Relaxed structures from a DFT study of interstitial Ge in SiGe (F-43m); an ordered alloy

They can include metastable forms, forms that only their symmetry keeps from distorting, and reference structures, such as a clean host or a free molecule. Many lattices were held, and may come from another functional. Learned potentials proposed many of the starting structures, and made any amorphous part.

A supercell with the defect (109 Ge and 108 Si atoms), relaxed in r2SCAN:
217
Lattice="-0.0001 0 -16.6403 16.6402 0 0.0001 0 -16.6402 0" pbc="T T T"
Ge 11.089 -16.635 -16.636
Ge 2.775 -13.861 -16.639
Ge 13.849 -13.855 -16.632
Ge -0.002 -11.093 -16.638
Ge 11.089 -11.09 -16.638
Ge 2.778 -8.323 -16.637
Ge 11.091 -5.55 -16.638
Ge 13.847 -2.75 -16.605
Ge 16.54 -16.517 -16.523
Ge 2.933 -2.88 -16.516
Si 6.94 -15.245 -15.252
Si 4.161 -12.475 -15.253
Si 9.699 -12.469 -15.252
Si 15.25 -12.477 -15.251
Si 1.386 -9.707 -15.252
Si 6.929 -9.703 -15.256
Si 12.476 -9.706 -15.251
Si 4.159 -6.92 -15.261
Si 9.704 -6.934 -15.254
Si 6.931 -4.165 -15.264
Si 9.704 -1.386 -15.252
Si 1.395 -15.216 -15.221
Si 12.461 -15.242 -15.241
Si 15.248 -6.944 -15.25
Si 1.338 -4.164 -15.229
Si 12.466 -4.16 -15.245
Si 4.198 -1.333 -15.22
Si 15.161 -1.317 -15.161
Ge 5.546 -13.864 -13.867
Ge 11.08 -13.856 -13.863
Ge 2.77 -11.094 -13.864
Ge 8.315 -11.088 -13.867
Ge 13.864 -11.093 -13.864
Ge -0.001 -8.324 -13.862
Ge 5.54 -8.315 -13.874
Ge 11.091 -8.318 -13.864
Ge 2.763 -5.554 -13.856
Ge 8.316 -5.547 -13.869
Ge 13.865 -5.545 -13.865
Ge 5.554 -2.78 -13.861
Ge 11.084 -2.775 -13.858
Ge 8.32 0.001 -13.865
Ge 2.763 -16.631 -13.849
Ge 13.783 -16.612 -13.783
Ge 16.632 -13.852 -13.845
Ge 16.601 -2.749 -13.841
Si 9.701 -15.25 -12.477
Si 4.161 -15.246 -12.475
Si 15.239 -15.241 -12.461
Si 1.382 -12.471 -12.47
Si 6.931 -12.476 -12.481
Si 12.476 -12.478 -12.477
Si 4.158 -9.703 -12.485
Si 9.704 -9.704 -12.48
Si 15.25 -9.707 -12.477
Si 1.384 -6.944 -12.469
Si 6.93 -6.935 -12.486
Si 12.479 -6.933 -12.48
Si 4.155 -4.163 -12.481
Si 9.7 -4.164 -12.48
Si 15.241 -4.16 -12.465
Si 1.378 -1.388 -12.467
Si 6.937 -1.387 -12.477
Si 12.435 -1.389 -12.437
Ge 11.073 -16.634 -11.072
Ge 16.636 -16.635 -11.088
Ge 2.773 -13.862 -11.091
Ge 8.317 -13.863 -11.094
Ge 13.863 -13.856 -11.08
Ge -0.002 -11.091 -11.089
Ge 5.545 -11.088 -11.097
Ge 11.091 -11.09 -11.091
Ge 2.773 -8.326 -11.089
Ge 8.318 -8.317 -11.096
Ge 13.864 -8.319 -11.091
Ge 16.638 -5.55 -11.09
Ge 5.548 -5.548 -11.097
Ge 11.091 -5.548 -11.094
Ge 2.775 -2.776 -11.09
Ge 8.322 -2.777 -11.092
Ge 13.857 -2.774 -11.082
Ge 5.549 0 -11.094
Si 6.935 -15.251 -9.71
Si 12.478 -15.251 -9.7
Si 1.387 -15.249 -9.707
Si 4.161 -12.473 -9.712
Si 9.706 -12.479 -9.707
Si 15.251 -12.472 -9.699
Si 1.387 -9.714 -9.708
Si 6.934 -9.705 -9.71
Si 12.479 -9.705 -9.705
Si 4.162 -6.935 -9.711
Si 9.706 -6.934 -9.708
Si 15.252 -6.936 -9.705
Si 1.387 -4.163 -9.707
Si 6.936 -4.164 -9.713
Si 12.476 -4.164 -9.703
Si 4.162 -1.386 -9.709
Si 9.704 -1.387 -9.704
Si 15.252 -1.387 -9.704
Ge 2.778 -16.637 -8.324
Ge 8.335 -16.636 -8.333
Ge 0.002 -13.862 -8.321
Ge 5.548 -13.86 -8.329
Ge 11.095 -13.863 -8.316
Ge 2.776 -11.096 -8.322
Ge 8.322 -11.091 -8.322
Ge 13.867 -11.09 -8.315
Ge 0 -8.333 -8.329
Ge 5.549 -8.321 -8.322
Ge 11.095 -8.318 -8.319
Ge 2.776 -5.552 -8.324
Ge 8.321 -5.549 -8.322
Ge 13.865 -5.549 -8.318
Ge 0 -2.778 -8.322
Ge 5.557 -2.776 -8.331
Ge 11.093 -2.778 -8.321
Ge 13.867 0 -8.316
Si 1.39 -6.956 -6.957
Si 4.171 -4.162 -6.95
Si 6.969 -1.391 -6.97
Si 9.71 -15.252 -6.934
Si 4.17 -15.247 -6.946
Si 15.254 -15.248 -6.937
Si 1.39 -12.48 -6.935
Si 6.936 -12.48 -6.937
Si 12.481 -12.478 -6.931
Si 4.163 -9.71 -6.938
Si 9.708 -9.706 -6.935
Si 15.254 -9.707 -6.931
Si 6.934 -6.935 -6.935
Si 12.483 -6.936 -6.932
Si 9.711 -4.164 -6.938
Si 15.259 -4.168 -6.936
Si 1.395 -1.391 -6.946
Si 12.479 -1.389 -6.935
Ge 0.013 -16.634 -5.563
Ge 5.616 -16.624 -5.615
Ge 2.779 -13.868 -5.551
Ge 2.776 -8.328 -5.554
Ge 0.013 -5.575 -5.576
Ge 2.812 -2.754 -5.57
Ge 8.332 -2.775 -5.558
Ge 13.865 -2.782 -5.551
Ge 8.329 -13.86 -5.548
Ge 13.87 -13.866 -5.544
Ge 0.003 -11.096 -5.548
Ge 5.549 -11.097 -5.549
Ge 11.097 -11.09 -5.545
Ge 8.323 -8.321 -5.549
Ge 13.871 -8.32 -5.543
Ge 5.55 -5.547 -5.55
Ge 11.096 -5.549 -5.549
Ge 11.097 -0.001 -5.546
Si 12.479 -15.25 -4.159
Si 1.384 -15.246 -4.168
Si 6.946 -15.247 -4.172
Si 4.161 -12.481 -4.162
Si 9.712 -12.476 -4.162
Si 15.255 -12.479 -4.159
Si 1.387 -9.709 -4.163
Si 6.937 -9.711 -4.164
Si 12.482 -9.706 -4.159
Si 4.168 -6.95 -4.169
Si 9.71 -6.936 -4.163
Si 15.253 -6.929 -4.164
Si 1.44 -4.189 -4.212
Si 6.951 -4.162 -4.174
Si 12.479 -4.166 -4.157
Si 9.709 -1.387 -4.162
Si 4.231 -1.334 -4.234
Si 15.229 -1.344 -4.191
Ge 16.526 -2.904 -2.931
Ge 2.85 -16.581 -2.836
Ge 8.325 -16.636 -2.778
Ge 13.857 -16.637 -2.76
Ge 0.002 -13.866 -2.771
Ge 5.554 -13.866 -2.778
Ge 11.094 -13.863 -2.771
Ge 2.775 -11.094 -2.775
Ge 8.322 -11.097 -2.774
Ge 13.865 -11.096 -2.77
Ge 5.554 -8.327 -2.775
Ge 11.087 -8.33 -2.773
Ge 16.634 -8.326 -2.78
Ge 2.771 -5.583 -2.782
Ge 8.325 -5.551 -2.776
Ge 13.847 -5.567 -2.766
Ge 11.092 -2.777 -2.774
Ge 5.576 -2.749 -2.817
Si 2.255 -2.168 -2.246
Si 4.187 -4.166 -1.459
Si 4.174 -15.238 -1.379
Si 9.706 -15.249 -1.387
Si 15.229 -15.226 -1.389
Si 1.386 -12.478 -1.386
Si 6.936 -12.48 -1.391
Si 12.47 -12.472 -1.383
Si 4.162 -9.708 -1.388
Si 9.703 -9.713 -1.388
Si 15.25 -9.708 -1.387
Si 1.384 -6.958 -1.39
Si 6.947 -6.947 -1.392
Si 12.464 -6.949 -1.385
Si 9.707 -4.163 -1.388
Si 15.219 -4.174 -1.351
Si 6.947 -1.389 -1.396
Si 12.468 -1.389 -1.379
Ge 0.496 -2.155 -0.485
Ge 5.569 -16.629 -0.01
Ge 8.323 -13.861 0
Ge 5.55 -11.094 -0.003
Ge 8.325 -8.326 0
Ge 13.862 -8.324 0.002
Ge 5.559 -5.554 -0.024
Ge 16.637 -5.573 -0.004
Ge 8.323 -2.776 0
